Relaxed structures: Pm-3m SrTiO3(100) on P41212 MgAs4(101)

6 cells of SrTiO3(100) on 1 of MgAs4(101), with [011] along [010]; the film is strained by +1.1% and −2.1% in the plane and +0.5% along its normal. The learned potential PET-MAD placed the film on the substrate, for up to three pairs of terminations. DFT then relaxed up to 6 Å on each side of the interface, with the rest of the substrate held and the rest of the film rigid, and the same atoms of each slab alone.

The interface (80 As, 20 Mg, 90 O, 30 Sr and 30 Ti atoms), relaxed in r2SCAN+rVV10:
250
Lattice="5.4005 0 0 0 16.7407 0 0 0 60.48" pbc="T T F"
As 2.727 11.037 7.364
Mg 4.22 9.069 8.086
As 1.197 9.936 8.823
Mg 3.658 12.963 8.929
As 4.88 15.348 9.233
As 3.239 6.933 9.261
As 3.118 0.174 9.854
As 5.343 11.444 10.248
As 5.087 6.097 10.629
As 2.398 8.735 10.661
As 4.491 1.956 10.793
As 1.705 12.967 10.758
As 2.69 3.366 11.174
As 0.285 14.821 11.453
As 0.562 7.895 12.007
As 2.109 16.323 12.013
Mg 4.353 10.052 12.309
As 3.65 5.179 12.443
Mg 1.023 1.908 12.811
As 2.854 12.335 12.777
Mg 3.733 14.776 13.559
As 0.124 4.321 13.71
As 0.946 11.466 13.941
Mg 1.634 6.549 14.109
As 4.862 0.358 14.362
As 3.238 8.728 14.362
As 3.061 1.871 14.976
As 5.277 13.215 15.248
As 2.34 10.503 15.741
As 1.754 14.674 15.7
As 4.455 3.734 15.814
As 5.04 7.905 15.773
As 2.577 5.192 16.266
As 0.361 16.536 16.538
As 2.162 1.309 17.152
As 0.538 9.679 17.152
Mg 4.334 11.858 17.405
As 3.646 6.942 17.573
As 2.824 14.087 17.803
Mg 1.066 3.671 17.943
Mg 3.766 16.479 18.683
As 0.124 6.063 18.822
As 0.946 13.208 19.052
Mg 1.634 8.292 19.221
As 4.862 2.1 19.474
As 3.238 10.47 19.474
As 3.061 3.614 20.088
As 5.277 14.957 20.359
As 1.754 16.416 20.812
As 4.455 5.476 20.926
As 5.04 9.647 20.884
As 2.34 12.245 20.853
As 2.577 6.935 21.378
As 0.361 1.537 21.65
As 2.162 3.051 22.264
As 0.538 11.422 22.264
Mg 4.334 13.6 22.517
As 3.646 8.684 22.685
As 2.824 15.829 22.915
Mg 1.066 5.413 23.054
Mg 3.766 1.48 23.795
As 0.124 7.805 23.934
As 0.946 14.95 24.164
Mg 1.634 10.034 24.332
As 4.862 3.843 24.585
As 3.238 12.213 24.586
As 3.061 5.356 25.2
As 5.277 16.699 25.471
As 1.754 1.417 25.924
As 4.455 7.218 26.037
As 5.04 11.389 25.996
As 2.34 13.987 25.965
As 2.577 8.677 26.49
As 0.361 3.28 26.761
As 2.162 4.793 27.376
As 0.538 13.164 27.375
Mg 4.334 15.342 27.629
As 3.646 10.426 27.797
As 2.852 0.834 28.032
Mg 0.957 7.148 28.151
Mg 3.798 3.216 28.887
As 0.042 9.552 29.203
Mg 1.723 11.862 29.3
As 1.049 16.595 29.325
As 4.712 5.602 29.68
As 3.372 14.013 29.735
As 2.786 7.046 30.24
As 1.427 3.222 30.491
As 5.318 1.505 30.765
As 5.369 13.332 30.932
As 2.577 15.836 31.121
As 4.253 8.744 31.213
As 2.788 10.731 31.448
As 0.201 4.867 31.833
As 2.227 6.118 32.362
As 0.78 14.969 32.497
As 4.535 11.956 32.736
As 0.961 10.299 32.955
Mg 1.295 7.397 34.443
Mg 1.396 12.976 34.394
O 5.354 6.016 35.267
O 2.668 8.701 35.33
O 2.702 14.271 35.343
O 2.635 0.382 35.509
O 5.32 3.157 35.546
O 0.035 8.639 35.492
O 2.595 11.626 35.525
O 0.099 14.156 35.513
O 5.322 0.329 35.581
Ti 3.983 1.773 35.635
O 2.63 3.2 35.574
Ti 1.266 4.468 35.618
O 2.54 6.058 35.553
Ti 3.993 7.308 35.642
Ti 1.327 10.162 35.588
Ti 4.032 12.961 35.644
Ti 1.3 15.823 35.573
O 5.374 11.504 35.69
O 1.21 4.602 37.437
O 1.349 15.672 37.418
Sr 1.283 1.755 37.472
O 3.976 1.764 37.451
Sr 3.958 4.535 37.473
O 4.022 7.336 37.454
O 1.392 10.042 37.477
Sr 4.032 10.143 37.464
O 3.957 13.005 37.484
Sr 4.003 15.721 37.452
Sr 1.301 7.344 37.621
Sr 1.304 12.944 37.598
O 2.672 0.345 39.427
O 5.373 0.398 39.399
O 2.605 3.135 39.397
O 5.305 3.192 39.429
O 2.675 5.915 39.414
O 5.316 8.768 39.431
O 2.686 11.499 39.435
O 5.384 11.556 39.388
O 5.328 14.351 39.434
Ti 3.993 1.759 39.495
Ti 1.284 4.544 39.5
O 5.378 5.985 39.455
Ti 3.998 7.344 39.521
O 2.622 8.689 39.466
Ti 1.31 10.134 39.479
Ti 3.997 12.937 39.499
O 2.62 14.297 39.469
Ti 1.303 15.72 39.492
Sr 1.298 1.764 41.407
O 3.998 1.764 41.407
O 1.298 4.554 41.407
Sr 3.998 4.554 41.407
Sr 1.298 7.344 41.407
O 3.998 7.344 41.407
O 1.298 10.134 41.407
Sr 3.998 10.134 41.407
Sr 1.298 12.924 41.407
O 3.998 12.924 41.407
O 1.298 15.714 41.407
Sr 3.998 15.714 41.407
O 2.648 0.368 43.369
O 5.348 0.368 43.369
Ti 3.998 1.764 43.369
O 2.648 3.159 43.369
O 5.348 3.159 43.369
Ti 1.298 4.554 43.369
O 2.648 5.949 43.369
O 5.348 5.949 43.369
Ti 3.998 7.344 43.369
O 2.648 8.739 43.369
O 5.348 8.739 43.369
Ti 1.298 10.134 43.369
O 2.648 11.529 43.369
O 5.348 11.529 43.369
Ti 3.998 12.924 43.369
O 2.648 14.319 43.369
O 5.348 14.319 43.369
Ti 1.298 15.714 43.369
Sr 1.298 1.764 45.33
O 3.998 1.764 45.33
O 1.298 4.554 45.33
Sr 3.998 4.554 45.33
Sr 1.298 7.344 45.33
O 3.998 7.344 45.33
O 1.298 10.134 45.33
Sr 3.998 10.134 45.33
Sr 1.298 12.924 45.33
O 3.998 12.924 45.33
O 1.298 15.714 45.33
Sr 3.998 15.714 45.33
O 2.648 0.368 47.291
O 5.348 0.368 47.291
Ti 3.998 1.764 47.291
O 2.648 3.159 47.291
O 5.348 3.159 47.291
Ti 1.298 4.554 47.291
O 2.648 5.949 47.291
O 5.348 5.949 47.291
Ti 3.998 7.344 47.291
O 2.648 8.739 47.291
O 5.348 8.739 47.291
Ti 1.298 10.134 47.291
O 2.648 11.529 47.291
O 5.348 11.529 47.291
Ti 3.998 12.924 47.291
O 2.648 14.319 47.291
O 5.348 14.319 47.291
Ti 1.298 15.714 47.291
Sr 1.301 1.768 49.193
O 3.998 1.76 49.232
O 1.298 4.551 49.232
Sr 4.001 4.558 49.193
Sr 1.301 7.348 49.193
O 3.998 7.341 49.232
O 1.298 10.131 49.232
Sr 4.001 10.139 49.193
Sr 1.301 12.929 49.193
O 3.998 12.921 49.232
O 1.298 15.711 49.232
Sr 4.001 15.719 49.193
O 2.647 0.365 51.204
O 5.348 0.366 51.203
Ti 4.003 1.768 51.247
O 2.648 3.156 51.203
O 5.348 3.155 51.204
Ti 1.303 4.558 51.247
O 2.647 5.946 51.204
O 5.348 5.946 51.203
Ti 4.003 7.348 51.247
O 2.648 8.736 51.203
O 5.348 8.736 51.204
Ti 1.303 10.138 51.247
O 2.647 11.526 51.204
O 5.348 11.526 51.203
Ti 4.003 12.928 51.247
O 2.648 14.317 51.203
O 5.348 14.316 51.204
Ti 1.303 15.719 51.247
Sr 1.303 1.771 52.955
Sr 4.003 4.561 52.955
Sr 1.303 7.351 52.955
Sr 4.003 10.141 52.955
Sr 1.303 12.931 52.955
Sr 4.003 15.721 52.955
O 3.997 1.758 53.157
O 1.297 4.548 53.157
O 3.997 7.338 53.157
O 1.297 10.129 53.157
O 3.997 12.919 53.157
O 1.297 15.709 53.157

The strained slab of Pm-3m SrTiO3(100) alone (90 O, 30 Sr and 30 Ti atoms), relaxed in r2SCAN+rVV10:
150
Lattice="5.4005 0 0 0 16.7407 0 0 0 30.72" pbc="T T F"
O 2.633 0.337 6.565
O 5.33 0.321 6.57
O 2.644 3.127 6.567
O 5.347 3.111 6.569
O 2.633 5.917 6.565
O 5.33 5.901 6.57
O 2.644 8.707 6.567
O 5.348 8.691 6.569
O 2.633 11.498 6.566
O 5.331 11.482 6.57
O 2.644 14.288 6.566
O 5.348 14.271 6.569
Ti 3.987 1.854 6.654
Ti 1.289 4.644 6.654
Ti 3.988 7.434 6.654
Ti 1.289 10.224 6.654
Ti 3.988 13.014 6.654
Ti 1.289 15.805 6.654
Sr 1.285 1.813 8.391
Sr 3.991 4.602 8.391
Sr 1.285 7.393 8.391
Sr 3.991 10.183 8.39
Sr 1.285 12.974 8.391
Sr 3.991 15.763 8.391
O 3.985 1.757 8.502
O 1.292 4.547 8.502
O 3.985 7.337 8.502
O 1.292 10.128 8.502
O 3.986 12.918 8.502
O 1.292 15.708 8.502
O 2.758 0.242 10.467
O 0.05 0.475 10.463
Ti 3.983 1.829 10.479
O 2.519 3.032 10.467
O 5.227 3.265 10.462
Ti 1.292 4.62 10.479
O 2.758 5.822 10.467
O 0.05 6.056 10.463
Ti 3.983 7.41 10.478
O 2.519 8.612 10.467
O 5.227 8.845 10.463
Ti 1.292 10.2 10.478
O 2.759 11.402 10.467
O 0.05 11.636 10.463
Ti 3.983 12.99 10.478
O 2.519 14.193 10.467
O 5.227 14.426 10.463
Ti 1.292 15.78 10.479
Sr 1.288 1.779 12.414
O 3.988 1.779 12.414
O 1.288 4.569 12.414
Sr 3.988 4.569 12.414
Sr 1.288 7.359 12.414
O 3.988 7.359 12.414
O 1.288 10.149 12.414
Sr 3.988 10.149 12.414
Sr 1.288 12.94 12.414
O 3.988 12.94 12.414
O 1.288 15.73 12.414
Sr 3.988 15.73 12.414
O 2.638 0.384 14.375
O 5.338 0.384 14.375
Ti 3.988 1.779 14.375
O 2.638 3.174 14.375
O 5.338 3.174 14.375
Ti 1.288 4.569 14.375
O 2.638 5.964 14.375
O 5.338 5.964 14.375
Ti 3.988 7.359 14.375
O 2.638 8.754 14.375
O 5.338 8.754 14.375
Ti 1.288 10.149 14.375
O 2.638 11.545 14.375
O 5.338 11.545 14.375
Ti 3.988 12.94 14.375
O 2.638 14.335 14.375
O 5.338 14.335 14.375
Ti 1.288 15.73 14.375
Sr 1.288 1.779 16.337
O 3.988 1.779 16.337
O 1.288 4.569 16.337
Sr 3.988 4.569 16.337
Sr 1.288 7.359 16.337
O 3.988 7.359 16.337
O 1.288 10.149 16.337
Sr 3.988 10.149 16.337
Sr 1.288 12.94 16.337
O 3.988 12.94 16.337
O 1.288 15.73 16.337
Sr 3.988 15.73 16.337
O 2.638 0.384 18.298
O 5.338 0.384 18.298
Ti 3.988 1.779 18.298
O 2.638 3.174 18.298
O 5.338 3.174 18.298
Ti 1.288 4.569 18.298
O 2.638 5.964 18.298
O 5.338 5.964 18.298
Ti 3.988 7.359 18.298
O 2.638 8.754 18.298
O 5.338 8.754 18.298
Ti 1.288 10.149 18.298
O 2.638 11.545 18.298
O 5.338 11.545 18.298
Ti 3.988 12.94 18.298
O 2.638 14.335 18.298
O 5.338 14.335 18.298
Ti 1.288 15.73 18.298
Sr 1.291 1.784 20.2
O 3.988 1.776 20.239
O 1.287 4.566 20.239
Sr 3.991 4.574 20.2
Sr 1.291 7.364 20.2
O 3.988 7.356 20.239
O 1.287 10.146 20.239
Sr 3.991 10.154 20.2
Sr 1.291 12.944 20.2
O 3.988 12.937 20.239
O 1.287 15.727 20.239
Sr 3.991 15.734 20.2
O 2.637 0.381 22.21
O 5.338 0.382 22.21
O 2.638 3.172 22.21
O 5.338 3.171 22.21
O 2.637 5.961 22.21
O 5.338 5.962 22.21
O 2.638 8.752 22.21
O 5.338 8.751 22.21
O 2.637 11.541 22.21
O 5.338 11.542 22.21
O 2.638 14.332 22.21
O 5.338 14.331 22.21
Ti 3.993 1.783 22.254
Ti 1.293 4.574 22.254
Ti 3.993 7.364 22.254
Ti 1.293 10.154 22.254
Ti 3.993 12.944 22.254
Ti 1.293 15.734 22.254
Sr 1.293 1.786 23.961
Sr 3.993 4.576 23.961
Sr 1.293 7.367 23.961
Sr 3.993 10.157 23.961
Sr 1.293 12.947 23.961
Sr 3.993 15.737 23.961
O 3.987 1.774 24.163
O 1.287 4.564 24.163
O 3.987 7.354 24.163
O 1.287 10.144 24.163
O 3.987 12.934 24.163
O 1.287 15.725 24.163

The interface (80 As, 20 Mg, 90 O, 30 Sr and 30 Ti atoms), relaxed in r2SCAN+rVV10:
250
Lattice="5.4005 0 0 0 16.7407 0 0 0 57.6" pbc="T T F"
As 5.225 2.978 6.67
Mg 0.984 0.729 6.955
As 3.163 6.896 7.402
As 4.896 15.334 7.456
Mg 1.516 4.723 7.686
As 0.354 9.462 7.87
As 3.266 0.215 8.223
As 5.265 11.658 8.353
As 1.867 12.971 8.795
As 4.599 2.192 8.899
As 4.891 6.103 8.912
As 2.426 8.657 8.913
As 2.619 3.394 9.628
As 0.437 14.798 9.642
As 0.49 7.893 10.222
As 2.222 16.315 10.326
Mg 4.312 10.128 10.547
As 3.618 5.212 10.818
As 2.816 12.314 10.927
Mg 1.041 1.891 11.12
Mg 3.815 14.707 11.79
As 0.124 4.321 11.978
As 0.946 11.466 12.208
Mg 1.634 6.549 12.376
As 4.862 0.358 12.63
As 3.238 8.728 12.63
As 3.061 1.871 13.244
As 5.277 13.215 13.515
As 5.04 7.905 14.04
As 2.34 10.503 14.009
As 1.754 14.674 13.968
As 4.455 3.734 14.082
As 2.577 5.192 14.534
As 0.361 16.536 14.805
As 2.162 1.309 15.42
As 0.538 9.679 15.419
Mg 4.334 11.858 15.673
As 3.646 6.942 15.841
As 2.824 14.087 16.071
Mg 1.066 3.671 16.21
Mg 3.766 16.479 16.951
As 0.124 6.063 17.09
As 0.946 13.208 17.32
Mg 1.634 8.292 17.488
As 4.862 2.1 17.741
As 3.238 10.47 17.741
As 3.061 3.614 18.355
As 5.277 14.957 18.627
As 2.34 12.245 19.121
As 1.754 16.416 19.079
As 4.455 5.476 19.193
As 5.04 9.647 19.152
As 2.577 6.935 19.646
As 0.361 1.537 19.917
As 2.162 3.051 20.531
As 0.538 11.422 20.531
Mg 4.334 13.6 20.785
As 3.646 8.684 20.953
As 2.824 15.829 21.183
Mg 1.066 5.413 21.322
Mg 3.766 1.48 22.062
As 0.124 7.805 22.202
As 0.946 14.95 22.432
Mg 1.634 10.034 22.6
As 4.862 3.843 22.853
As 3.238 12.213 22.853
As 3.061 5.356 23.467
As 5.277 16.699 23.739
As 1.754 1.417 24.191
As 2.34 13.987 24.233
As 4.455 7.218 24.305
As 5.04 11.389 24.264
As 2.577 8.677 24.757
As 0.361 3.28 25.029
As 2.162 4.793 25.643
As 0.538 13.164 25.643
Mg 4.334 15.342 25.896
As 3.646 10.426 26.064
As 2.84 0.839 26.265
Mg 1.096 7.155 26.503
Mg 3.761 3.262 27.162
As 0.091 9.552 27.36
As 0.973 16.638 27.437
Mg 1.64 11.722 27.701
As 3.204 13.926 27.862
As 4.915 5.57 28.093
As 3.121 7.132 28.564
As 5.114 1.681 28.894
As 1.622 3.171 29.091
As 4.957 13.015 29.343
As 2.266 15.648 29.267
As 4.442 8.993 29.491
As 2.391 10.261 30.006
As 0.47 5.031 30.293
As 3.275 2.463 30.638
As 2.205 6.655 30.709
As 0.54 14.756 30.669
As 3.174 12.308 30.801
Mg 4.217 0.015 30.966
Mg 3.129 4.475 32.322
O 4.357 0.203 32.948
O 1.667 0.202 33.327
Ti 2.999 1.505 33.34
O 1.751 3.036 33.262
O 4.426 5.725 33.296
O 4.441 8.544 33.348
O 4.374 3.083 33.392
O 1.804 5.658 33.415
Ti 3.093 7.303 33.379
O 1.733 11.339 33.434
O 4.461 11.318 33.441
Ti 3.116 12.707 33.43
O 4.409 14.135 33.421
Ti 0.422 15.407 33.406
Ti 0.367 4.384 33.489
O 1.727 8.543 33.477
Ti 0.401 10.002 33.472
O 1.734 14.136 33.594
O 3.122 1.5 35.229
Sr 0.352 1.578 35.201
Sr 0.393 7.161 35.218
O 0.379 4.37 35.331
O 3.129 7.13 35.29
O 0.364 9.937 35.317
Sr 3.091 9.959 35.267
Sr 0.392 12.71 35.282
O 3.139 12.656 35.343
Sr 3.076 15.519 35.266
O 0.266 15.67 35.263
Sr 3.08 4.385 35.408
O 1.692 0.213 37.246
O 4.457 2.928 37.245
O 1.766 2.986 37.231
O 1.752 14.175 37.191
O 4.387 0.149 37.3
Ti 3.079 1.56 37.278
Ti 0.376 4.372 37.303
O 4.401 5.709 37.282
O 1.708 5.78 37.262
Ti 3.084 7.174 37.266
O 4.479 8.504 37.27
O 1.776 8.576 37.251
Ti 0.378 9.948 37.302
O 4.404 11.294 37.301
O 1.695 11.368 37.269
Ti 3.086 12.729 37.267
O 4.462 14.106 37.253
Ti 0.37 15.534 37.277
Sr 0.381 1.571 39.214
O 3.081 1.571 39.214
O 0.381 4.361 39.214
Sr 3.081 4.361 39.214
Sr 0.381 7.151 39.214
O 3.081 7.151 39.214
O 0.381 9.941 39.214
Sr 3.081 9.941 39.214
Sr 0.381 12.731 39.214
O 3.081 12.731 39.214
O 0.381 15.522 39.214
Sr 3.081 15.522 39.214
O 1.731 0.176 41.175
O 4.432 0.176 41.175
Ti 3.081 1.571 41.175
O 1.731 2.966 41.175
O 4.432 2.966 41.175
Ti 0.381 4.361 41.175
O 1.731 5.756 41.175
O 4.432 5.756 41.175
Ti 3.081 7.151 41.175
O 1.731 8.546 41.175
O 4.432 8.546 41.175
Ti 0.381 9.941 41.175
O 1.731 11.336 41.175
O 4.432 11.336 41.175
Ti 3.081 12.731 41.175
O 1.731 14.127 41.175
O 4.432 14.127 41.175
Ti 0.381 15.522 41.175
Sr 0.381 1.571 43.136
O 3.081 1.571 43.136
O 0.381 4.361 43.136
Sr 3.081 4.361 43.136
Sr 0.381 7.151 43.136
O 3.081 7.151 43.136
O 0.381 9.941 43.136
Sr 3.081 9.941 43.136
Sr 0.381 12.731 43.136
O 3.081 12.731 43.136
O 0.381 15.522 43.136
Sr 3.081 15.522 43.136
O 1.731 0.176 45.098
O 4.432 0.176 45.098
Ti 3.081 1.571 45.098
O 1.731 2.966 45.098
O 4.432 2.966 45.098
Ti 0.381 4.361 45.098
O 1.731 5.756 45.098
O 4.432 5.756 45.098
Ti 3.081 7.151 45.098
O 1.731 8.546 45.098
O 4.432 8.546 45.098
Ti 0.381 9.941 45.098
O 1.731 11.336 45.098
O 4.432 11.336 45.098
Ti 3.081 12.731 45.098
O 1.731 14.127 45.098
O 4.432 14.127 45.098
Ti 0.381 15.522 45.098
Sr 0.385 1.576 46.999
O 3.081 1.568 47.039
O 0.381 4.358 47.039
Sr 3.085 4.366 46.999
O 3.081 7.148 47.039
Sr 0.385 7.156 46.999
O 0.381 9.938 47.039
Sr 3.085 9.946 46.999
Sr 0.385 12.736 46.999
O 3.081 12.728 47.039
O 0.381 15.518 47.039
Sr 3.085 15.526 46.999
O 1.731 0.173 49.01
O 4.431 0.173 49.01
O 1.731 2.963 49.01
O 4.431 2.963 49.01
O 1.731 5.753 49.01
O 4.431 5.754 49.01
O 1.731 8.544 49.01
O 4.431 8.543 49.01
O 1.731 11.333 49.01
O 4.431 11.334 49.01
O 1.731 14.124 49.01
O 4.431 14.123 49.01
Ti 3.086 1.575 49.054
Ti 0.386 4.365 49.054
Ti 3.086 7.156 49.054
Ti 0.386 9.946 49.054
Ti 3.086 12.736 49.054
Ti 0.386 15.526 49.054
Sr 0.386 1.578 50.761
Sr 3.087 4.368 50.761
Sr 0.386 7.158 50.761
Sr 3.087 9.948 50.761
Sr 0.386 12.739 50.761
Sr 3.087 15.529 50.761
O 3.08 1.566 50.963
O 0.38 4.356 50.963
O 3.08 7.146 50.963
O 0.38 9.936 50.963
O 3.08 12.726 50.963
O 0.38 15.516 50.963

The interface (80 As, 20 Mg, 90 O, 30 Sr and 30 Ti atoms), relaxed in r2SCAN+rVV10:
250
Lattice="5.4005 0 0 0 16.7407 0 0 0 57.6" pbc="T T F"
As 3.872 11.186 6.561
As 1.795 9.969 7.153
Mg 3.457 13.554 7.419
As 3.459 7.028 7.509
As 4.967 15.616 7.621
As 3.13 0.375 8.234
Mg 1.839 5.092 8.215
As 0.054 11.122 8.505
As 4.634 2.116 8.994
As 1.461 13.088 9.049
As 5.028 6.156 9.126
As 2.585 8.676 9.074
As 2.719 3.311 9.787
As 0.229 14.995 9.878
As 0.662 7.936 10.399
As 2.185 16.362 10.407
Mg 4.372 10.046 10.765
As 3.651 5.218 10.954
As 2.756 12.34 10.992
Mg 0.918 1.871 11.168
Mg 3.713 14.766 11.976
As 0.124 4.321 12.128
As 0.946 11.466 12.358
Mg 1.634 6.549 12.526
As 4.862 0.358 12.779
As 3.238 8.728 12.78
As 3.061 1.871 13.393
As 5.277 13.215 13.665
As 1.754 14.674 14.118
As 4.455 3.734 14.231
As 5.04 7.905 14.19
As 2.34 10.503 14.159
As 2.577 5.192 14.684
As 0.361 16.536 14.955
As 2.162 1.309 15.569
As 0.538 9.679 15.569
Mg 4.334 11.858 15.823
As 3.646 6.942 15.991
As 2.824 14.087 16.221
Mg 1.066 3.671 16.36
Mg 3.766 16.479 17.101
As 0.124 6.063 17.24
As 0.946 13.208 17.47
Mg 1.634 8.292 17.638
As 4.862 2.1 17.891
As 3.238 10.47 17.891
As 3.061 3.614 18.505
As 5.277 14.957 18.777
As 1.754 16.416 19.229
As 4.455 5.476 19.343
As 5.04 9.647 19.302
As 2.34 12.245 19.271
As 2.577 6.935 19.796
As 0.361 1.537 20.067
As 2.162 3.051 20.681
As 0.538 11.422 20.681
Mg 4.334 13.6 20.934
As 3.646 8.684 21.103
As 2.824 15.829 21.333
Mg 1.066 5.413 21.472
Mg 3.766 1.48 22.212
As 0.124 7.805 22.352
As 0.946 14.95 22.582
Mg 1.634 10.034 22.75
As 4.862 3.843 23.003
As 3.238 12.213 23.003
As 3.061 5.356 23.617
As 5.277 16.699 23.889
As 1.754 1.417 24.341
As 5.04 11.389 24.414
As 2.34 13.987 24.382
As 4.455 7.218 24.455
As 2.577 8.677 24.907
As 0.361 3.28 25.179
As 2.162 4.793 25.793
As 0.538 13.164 25.793
Mg 4.334 15.342 26.046
As 3.646 10.426 26.214
As 2.792 0.858 26.458
Mg 1.059 7.083 26.596
As 0.161 9.5 27.388
Mg 3.507 3.238 27.585
As 0.872 0.021 27.673
Mg 1.645 11.752 27.802
As 3.116 14.039 28.049
As 4.928 5.447 28.254
As 3.148 7.036 28.758
As 5.269 1.754 29.037
As 5.041 13.274 29.296
As 4.645 8.862 29.533
As 2.25 15.803 29.459
As 1.825 2.925 29.842
As 2.8 10.383 29.878
As 0.422 4.845 30.469
As 0.533 14.862 30.847
As 2.272 6.327 30.89
Mg 4.219 0.293 31.001
As 3.78 12.24 31.092
Mg 1.702 8.846 31.725
As 0.497 11.306 31.85
O 3.587 0.134 32.875
O 3.228 8.487 33.122
O 3.569 2.834 33.432
O 0.624 8.4 33.366
O 0.861 0.005 33.504
Ti 2.179 1.352 33.477
O 0.879 2.757 33.478
Ti 4.905 4.062 33.531
Ti 2.256 6.732 33.531
Ti 4.651 9.618 33.524
Ti 2.211 12.663 33.513
O 0.901 5.543 33.64
O 3.292 11.158 33.599
O 3.438 14.07 33.576
Ti 4.906 15.325 33.558
O 3.64 5.592 33.72
O 0.564 11.261 33.709
O 0.719 13.982 33.776
O 2.332 1.301 35.326
Sr 4.919 1.398 35.373
Sr 2.211 4.089 35.374
O 4.922 4.054 35.418
Sr 4.94 6.907 35.414
O 2.22 7.146 35.405
O 4.688 9.586 35.401
Sr 2.037 9.752 35.361
Sr 4.799 12.553 35.44
Sr 2.126 15.333 35.444
O 4.702 15.577 35.388
O 2.173 12.585 35.453
O 0.817 2.74 37.349
O 0.852 5.544 37.322
O 3.552 5.592 37.312
O 0.782 11.134 37.31
O 0.752 13.952 37.321
O 0.841 16.723 37.339
Ti 2.179 1.37 37.419
O 3.498 2.799 37.378
Ti 4.873 4.162 37.376
Ti 2.174 6.972 37.372
O 0.771 8.341 37.374
Ti 4.816 9.722 37.396
O 3.5 11.165 37.379
Ti 2.135 12.524 37.352
O 3.471 13.994 37.37
Ti 4.833 15.343 37.407
O 3.532 0.033 37.463
O 3.472 8.38 37.48
O 2.154 1.387 39.321
Sr 4.854 1.387 39.321
Sr 2.154 4.177 39.321
O 4.854 4.177 39.321
O 2.154 6.967 39.321
Sr 4.854 6.967 39.321
Sr 2.154 9.757 39.321
O 4.854 9.757 39.321
O 2.154 12.547 39.321
Sr 4.854 12.547 39.321
Sr 2.154 15.337 39.321
O 4.854 15.337 39.321
Ti 2.154 1.387 41.282
O 0.804 2.782 41.282
O 3.504 2.782 41.282
Ti 4.854 4.177 41.282
O 0.804 5.572 41.282
O 3.504 5.572 41.282
Ti 2.154 6.967 41.282
O 0.804 8.362 41.282
O 3.504 8.362 41.282
Ti 4.854 9.757 41.282
O 0.804 11.152 41.282
O 3.504 11.152 41.282
Ti 2.154 12.547 41.282
O 0.804 13.943 41.282
O 3.504 13.943 41.282
Ti 4.854 15.337 41.282
O 0.804 16.733 41.282
O 3.504 16.733 41.282
O 2.154 1.387 43.243
Sr 4.854 1.387 43.243
Sr 2.154 4.177 43.243
O 4.854 4.177 43.243
O 2.154 6.967 43.243
Sr 4.854 6.967 43.243
Sr 2.154 9.757 43.243
O 4.854 9.757 43.243
O 2.154 12.547 43.243
Sr 4.854 12.547 43.243
Sr 2.154 15.337 43.243
O 4.854 15.337 43.243
Ti 2.154 1.387 45.205
O 0.804 2.782 45.205
O 3.504 2.782 45.205
Ti 4.854 4.177 45.205
O 0.804 5.572 45.205
O 3.504 5.572 45.205
Ti 2.154 6.967 45.205
O 0.804 8.362 45.205
O 3.504 8.362 45.205
Ti 4.854 9.757 45.205
O 0.804 11.152 45.205
O 3.504 11.152 45.205
Ti 2.154 12.547 45.205
O 0.804 13.943 45.205
O 3.504 13.943 45.205
Ti 4.854 15.337 45.205
O 0.804 16.733 45.205
O 3.504 16.733 45.205
O 2.154 1.384 47.146
Sr 4.857 1.392 47.106
Sr 2.157 4.182 47.106
O 4.854 4.174 47.146
O 2.154 6.964 47.146
Sr 4.857 6.972 47.106
Sr 2.157 9.762 47.106
O 4.854 9.754 47.146
O 2.154 12.544 47.146
Sr 4.857 12.552 47.106
Sr 2.157 15.342 47.106
O 4.854 15.334 47.146
O 0.803 2.779 49.116
O 3.503 2.779 49.117
O 0.803 5.569 49.117
O 3.503 5.57 49.116
O 0.803 8.36 49.116
O 3.503 8.359 49.117
O 0.803 11.149 49.117
O 3.503 11.15 49.116
O 0.803 13.94 49.116
O 3.503 13.939 49.117
O 0.803 16.729 49.117
O 3.503 16.73 49.116
Ti 2.159 1.391 49.161
Ti 4.859 4.181 49.161
Ti 2.159 6.971 49.161
Ti 4.859 9.762 49.161
Ti 2.159 12.552 49.161
Ti 4.859 15.342 49.161
Sr 4.859 1.394 50.868
Sr 2.159 4.184 50.868
Sr 4.859 6.974 50.868
Sr 2.159 9.764 50.868
Sr 4.859 12.554 50.868
Sr 2.159 15.345 50.868
O 2.153 1.382 51.07
O 4.853 4.172 51.07
O 2.153 6.962 51.07
O 4.853 9.752 51.07
O 2.153 12.542 51.07
O 4.853 15.332 51.07
